Relaxed structures from a DFT study of B on Si's site next to C on O's site in SiO2 (P3221)

They can include metastable forms and reference structures, such as a clean host or a free molecule. Learned potentials proposed many of the starting structures, and made any amorphous part.

A periodic cell (BCO95Si47, charge +1), relaxed in r2SCAN:
144
Lattice="-12.2978 4.2601 0 -2.4596 -12.7802 0 7.3787 4.2601 10.8319" pbc="T T T"
Si -3.504 -6.501 0.017
Si -8.544 -6.289 0.018
Si -6.038 -2.072 0.018
Si -10.993 -2.026 0.02
Si -8.55 2.313 0.01
O -4.565 -10.333 0.615
B -13.389 -6.253 0.554
O -9.523 -1.81 0.637
O -11.973 2.525 0.646
O -7.102 2.62 0.649
O -7.081 -6.066 0.653
O -2.162 -5.968 0.727
O -4.625 -1.691 0.696
O -12.082 -6.148 0.807
O -4.617 -6.888 1.115
O -4.634 1.81 1.133
O -9.567 -6.769 1.179
O -7.067 -2.567 1.162
O -12.003 -2.517 1.186
O -2.147 -2.437 1.155
O -9.531 1.766 1.165
O -2.072 -10.906 1.376
Si -6.051 -6.58 1.788
Si -8.519 -2.304 1.804
Si -3.599 -2.232 1.818
Si -10.99 1.99 1.817
Si -6.093 2.048 1.788
Si -3.632 -10.752 1.86
Si -10.97 -6.595 1.933
Si -1.15 -6.524 1.856
O -1.703 -7.927 2.445
O -4.088 -3.652 2.406
O -11.532 0.596 2.42
O -6.642 0.653 2.385
O -6.587 -7.941 2.466
O -9.071 -3.671 2.464
O -1.651 0.616 2.452
O -11.443 -7.985 2.576
O -5.923 -5.45 2.933
O -3.632 -9.619 3.001
O -10.932 -5.436 3.041
O -1.084 -5.436 3.038
O -8.441 -1.171 2.953
O 1.39 -1.183 3.01
O -3.528 -1.147 3.014
O -6.02 3.117 2.996
Si -7.549 -8.511 3.631
Si -2.627 -8.522 3.64
Si -5.022 -4.278 3.567
Si -10.018 -4.247 3.637
Si -0.167 -4.243 3.609
Si -7.515 -0.01 3.576
Si -2.602 0.02 3.622
Si -9.969 4.186 3.712
O -8.487 -7.334 4.219
O -11.005 -3.102 4.203
O -5.98 -3.132 4.174
O -1.125 -3.079 4.182
O -3.544 1.185 4.217
O -3.528 -7.366 4.301
O -8.467 1.088 4.276
O 1.386 1.077 4.331
O -6.532 -0.621 4.71
O -1.677 -9.185 4.76
O -4.107 -4.854 4.771
O -9.096 -4.837 4.828
O 0.754 -4.833 4.797
O -1.662 -0.568 4.796
O -4.196 3.659 4.835
O -9.05 3.559 4.882
Si -6.056 -2.025 5.341
Si 1.251 -6.252 5.378
Si -8.56 -6.244 5.413
Si -3.603 -6.229 5.443
Si -1.133 -1.979 5.365
Si -3.613 2.27 5.414
Si -8.526 2.157 5.484
Si 1.305 2.236 5.456
O -9.552 -1.8 5.945
O 0.357 -1.807 5.947
O -7.088 -6.019 6.033
O -4.617 -1.815 6.046
O -2.143 2.512 6.027
O -2.155 -5.991 6.104
O -7.068 2.33 6.148
O 2.764 2.49 6.092
O -7.099 -2.54 6.468
O 0.299 -6.758 6.581
O -4.622 -6.7 6.612
O 2.766 -2.603 6.647
O -2.105 -2.474 6.56
O -4.561 1.705 6.599
O 0.3 1.788 6.64
O -7.071 5.997 6.585
Si -8.568 -2.33 7.091
Si -6.102 -6.502 7.208
Si -1.153 -6.54 7.247
Si -3.565 -2.254 7.183
Si 1.272 -2.301 7.181
Si -1.18 2.03 7.231
Si 3.769 1.958 7.241
Si -6.004 1.905 7.28
O -9.081 -3.685 7.792
O 0.7 -3.656 7.833
O -1.678 -7.939 7.854
O -4.02 -3.667 7.854
O -1.701 0.65 7.884
O 3.268 0.557 7.855
O -4.138 4.913 7.896
O -6.415 0.481 7.968
O 3.792 -5.437 8.242
O -6.065 -5.315 8.34
O 1.279 -1.13 8.292
O -3.548 -1.155 8.368
O -5.952 3.055 8.412
O 3.843 3.059 8.425
O -1.173 3.172 8.377
O -1.084 -5.467 8.454
Si -5.037 -4.252 8.929
Si 2.319 -8.545 9.003
Si -0.159 -4.286 9.043
Si -7.366 -0.328 8.978
Si 2.361 -0.155 8.986
Si -2.615 -0.01 9.035
Si -5.055 4.238 9.049
Si -0.162 4.249 9.027
O -6.042 -2.811 9.122
O 1.397 -7.396 9.66
O -1.114 -3.172 9.71
O -3.592 1.087 9.707
O -6.001 5.371 9.699
O -1.026 5.46 9.68
C -6.358 -1.805 9.841
O 1.562 0.962 9.823
O 3.337 -1.076 9.887
O 4.284 -3.621 10.074
O 0.762 3.512 10.127
O 5.784 3.658 10.134
O 0.86 -4.866 10.16
O -4.284 -4.818 10.227
O -1.683 -0.652 10.187
O -4.104 3.625 10.202
Si 1.33 -6.265 10.814
Si 6.249 2.272 10.823

A periodic cell (BCO95Si47, net moment 1 μB), relaxed in r2SCAN:
144
Lattice="-12.2978 4.2601 0 -2.4596 -12.7802 0 7.3787 4.2601 10.8319" pbc="T T T"
Si -6.033 -10.519 0.004
Si -3.511 -6.508 -0.001
Si -8.555 -6.294 0.031
Si -6.048 -2.067 0.016
Si -10.998 -2.034 0.005
B -13.416 -6.203 0.544
O -9.532 -1.812 0.634
O -7.108 2.631 0.638
O -4.562 -10.337 0.651
O -7.091 -6.058 0.665
O -2.17 -5.972 0.719
O -4.634 -1.698 0.698
O -11.981 2.522 0.659
O -12.088 -6.164 0.815
O -4.623 -6.878 1.111
O -2.153 -2.453 1.132
O -4.641 1.813 1.136
O -9.569 -6.781 1.192
O -7.077 -2.568 1.158
O -12.008 -2.522 1.172
O -9.527 1.782 1.156
O -2.029 -10.856 1.477
Si -6.051 -6.575 1.79
Si -1.156 -6.53 1.841
Si -8.53 -2.304 1.803
Si -3.594 -2.235 1.811
Si -10.982 1.994 1.816
Si -6.105 2.058 1.779
Si -3.597 -10.738 1.883
Si -10.993 -6.607 1.921
O -1.704 -7.925 2.446
O -4.081 -3.652 2.41
O -11.511 0.592 2.419
O -6.652 0.663 2.38
O -6.588 -7.935 2.471
O -9.079 -3.67 2.465
O -1.626 0.628 2.484
O -11.431 -8 2.593
O -5.918 -5.448 2.938
O -8.445 -1.167 2.945
O -3.663 -9.598 3.028
O -10.926 -5.458 3.047
O -1.077 -5.434 3.018
O 1.389 -1.189 3.02
O -3.51 -1.143 2.996
O -6.025 3.124 2.99
Si -7.547 -8.514 3.634
Si -2.629 -8.518 3.64
Si -10.023 -4.264 3.635
Si -5.017 -4.274 3.571
Si -0.157 -4.25 3.598
Si -7.516 -0.009 3.572
Si -2.591 0.018 3.629
Si -9.968 4.183 3.716
O -8.478 -7.34 4.236
O -11.023 -3.127 4.197
O -5.977 -3.126 4.165
O -1.114 -3.086 4.172
O -3.546 1.168 4.233
O -3.504 -7.343 4.303
O -8.469 1.085 4.277
O 1.389 1.069 4.35
O -6.526 -0.622 4.697
O -1.675 -9.185 4.758
O 0.754 -4.852 4.788
O -9.086 -4.84 4.823
O -4.102 -4.845 4.776
O -1.671 -0.588 4.81
O -4.19 3.645 4.827
O -9.056 3.555 4.891
Si -6.052 -2.024 5.343
Si 1.254 -6.271 5.37
Si -8.546 -6.24 5.422
Si -1.145 -2.004 5.373
Si -3.62 2.259 5.424
Si -3.596 -6.218 5.454
Si -8.524 2.154 5.487
Si 1.308 2.241 5.459
O -9.545 -1.834 5.91
O -7.077 -6.017 6.042
O -4.609 -1.815 6.034
O 0.342 -1.825 5.961
O -2.149 2.5 6.039
O -2.15 -5.974 6.12
O -7.066 2.338 6.142
O 2.765 2.502 6.097
O -7.098 -2.545 6.455
O -2.122 -2.522 6.548
O 0.3 -6.762 6.578
O -4.617 -6.719 6.6
O 2.761 -2.606 6.643
O -4.572 1.709 6.607
O 0.303 1.8 6.646
O -7.068 6.012 6.591
Si -8.559 -2.304 7.091
Si -6.087 -6.5 7.224
Si -3.584 -2.294 7.187
Si 1.274 -2.303 7.187
Si -1.179 2.029 7.241
Si 3.773 1.978 7.247
Si -1.147 -6.536 7.255
Si -6.022 1.89 7.292
O -9.084 -3.66 7.792
O -4.051 -3.696 7.84
O -1.677 -7.935 7.857
O 0.71 -3.654 7.853
O -1.679 0.646 7.9
O 3.27 0.579 7.864
O -4.133 4.892 7.872
O -6.439 0.49 7.971
O 3.772 -5.365 8.168
O -3.52 -1.171 8.346
O 1.287 -1.12 8.285
O -6.046 -5.356 8.366
O -5.965 3.063 8.407
O 3.847 3.084 8.425
O -1.172 3.178 8.381
O -1.058 -5.475 8.47
Si 2.332 -8.523 9.005
Si -5.119 -4.174 8.958
Si -7.347 -0.378 9.009
Si 2.36 -0.142 8.988
Si -2.617 -0.026 9.03
Si -5.051 4.236 9.032
Si -0.168 4.262 9.031
Si -0.145 -4.287 9.063
O -6.126 -2.911 9.204
O 1.406 -7.384 9.675
O -1.106 -3.176 9.722
O -3.583 1.087 9.689
O -5.985 5.379 9.683
O -1.028 5.47 9.679
O 1.544 0.976 9.811
C -6.427 -1.733 9.887
O 3.327 -1.048 9.906
O 4.25 -3.603 10.04
O 0.757 3.523 10.132
O 5.777 3.658 10.138
O 0.872 -4.859 10.185
O -4.289 -4.797 10.215
O -1.691 -0.658 10.196
O -4.106 3.62 10.19
Si 6.253 2.273 10.814
Si -1.185 6.612 10.82

A periodic cell (BCO95Si47, charge -1, net moment 2 μB), relaxed in r2SCAN:
144
Lattice="-12.2978 4.2601 0 -2.4596 -12.7802 0 7.3787 4.2601 10.8319" pbc="T T T"
Si -6.083 -10.504 0.009
Si -8.552 -6.257 0.007
Si -3.581 -6.316 0.004
Si -6.071 -2 0.008
Si -1.16 -1.992 0.018
O -11.927 -6.053 0.426
O -7.07 -6.03 0.616
O -9.542 -1.756 0.636
O -7.089 2.529 0.645
O -4.666 -10.232 0.699
O -2.155 -5.995 0.685
O -4.616 -1.742 0.654
O -11.996 2.491 0.652
C -2.003 -10.972 1.032
O -4.65 1.737 1.138
O -4.615 -6.785 1.159
O -9.525 -6.737 1.195
O -11.992 -2.505 1.175
O -7.08 -2.489 1.17
O -2.157 -2.487 1.19
O -9.531 1.763 1.161
Si -11.064 -6.486 1.684
Si -3.598 -10.776 1.806
Si -6.078 -6.539 1.785
Si -1.151 -6.534 1.829
Si -8.547 -2.264 1.803
Si -3.621 -2.26 1.818
Si -10.984 2.003 1.811
Si -6.094 1.996 1.798
O -11.545 -7.86 2.412
O -6.62 -7.913 2.43
O -9.063 -3.651 2.432
O -4.146 -3.661 2.419
O -6.628 0.609 2.426
O -1.729 0.619 2.437
O -1.705 -7.895 2.481
O -11.491 0.61 2.451
O -11.009 -5.356 2.872
O -3.586 -9.681 3.026
O -6.012 -5.423 2.956
O -1.056 -5.419 2.998
O -8.485 -1.154 2.978
O -3.57 -1.166 3.004
O 1.383 -1.145 2.98
O -6.003 3.089 2.985
Si -7.528 -8.536 3.612
Si -2.638 -8.535 3.634
Si -10.038 -4.277 3.564
Si -5.077 -4.274 3.59
Si -0.125 -4.263 3.619
Si -7.54 -0.009 3.609
Si -2.629 -0.001 3.613
Si -9.974 4.281 3.588
O -10.914 -3.103 4.249
O -6.012 -3.122 4.216
O -1.068 -3.111 4.236
O -8.461 -7.408 4.28
O -3.575 -7.394 4.293
O -8.47 1.134 4.259
O -3.576 1.123 4.276
O 1.378 1.131 4.282
O -9.117 -4.925 4.727
O -9.015 3.652 4.737
O -1.682 -9.137 4.795
O -4.138 -4.876 4.757
O 0.811 -4.864 4.794
O -6.589 -0.627 4.759
O -1.675 -0.611 4.769
O -4.111 3.64 4.764
Si -8.548 -6.264 5.415
Si -3.633 -6.252 5.431
Si 1.325 -6.258 5.427
Si -6.069 -2.016 5.397
Si -1.15 -1.995 5.403
Si -8.522 2.271 5.409
Si -3.607 2.259 5.422
Si 1.31 2.262 5.429
O -4.608 -1.79 6.034
O 0.309 -1.752 6.044
O -2.138 2.489 6.047
O -7.097 -5.98 6.061
O -2.165 -6.016 6.056
O -9.529 -1.758 6.101
O -7.064 2.485 6.06
O 2.77 2.51 6.068
O -7.075 -2.538 6.542
O 0.299 -6.762 6.572
O -4.64 -6.707 6.608
O -2.144 -2.513 6.559
O 2.763 -2.47 6.573
O -4.599 1.789 6.603
O 0.32 1.766 6.608
O -7.074 6.024 6.599
Si -1.158 -6.516 7.215
Si -8.501 -2.273 7.248
Si -3.606 -2.281 7.209
Si 1.301 -2.254 7.214
Si -6.069 1.988 7.24
Si -1.15 2.001 7.229
Si 3.765 2.007 7.238
Si -6.098 -6.444 7.252
O -4.089 -3.675 7.843
O -1.677 -7.9 7.86
O -9.049 -3.667 7.855
O 0.776 -3.634 7.861
O -6.563 0.602 7.873
O -1.666 0.623 7.876
O 3.241 0.619 7.871
O -4.156 4.943 7.892
O -3.53 -1.134 8.338
O -1.09 -5.399 8.378
O 3.918 -5.445 8.422
O -6.037 -5.315 8.398
O 1.356 -1.136 8.378
O -6.012 3.135 8.381
O -1.101 3.134 8.382
O 3.827 3.122 8.406
Si 2.316 -8.511 9.035
Si -5.083 -4.158 9.047
Si -0.166 -4.248 9.026
Si -2.622 -0.004 9.026
Si 2.319 -0.023 9.033
Si -5.084 4.278 9.035
Si -0.155 4.269 9.026
Si -7.381 -0.096 9.105
O -5.927 -2.95 9.609
O 1.391 -7.35 9.662
O 3.939 -3.208 9.728
O -1.11 -3.107 9.66
O 1.397 1.118 9.702
O -3.55 1.155 9.654
O -6.035 5.402 9.693
O -1.079 5.417 9.672
O -4.158 -4.859 10.189
O 0.756 -4.865 10.197
O -6.391 -0.674 10.198
O 3.262 -0.689 10.158
O -1.679 -0.609 10.191
O -4.149 3.645 10.194
O 0.784 3.632 10.177
O 5.692 3.647 10.209
B -5.916 -1.976 10.725
Si -3.627 2.256 10.83
Si -1.168 6.552 10.823
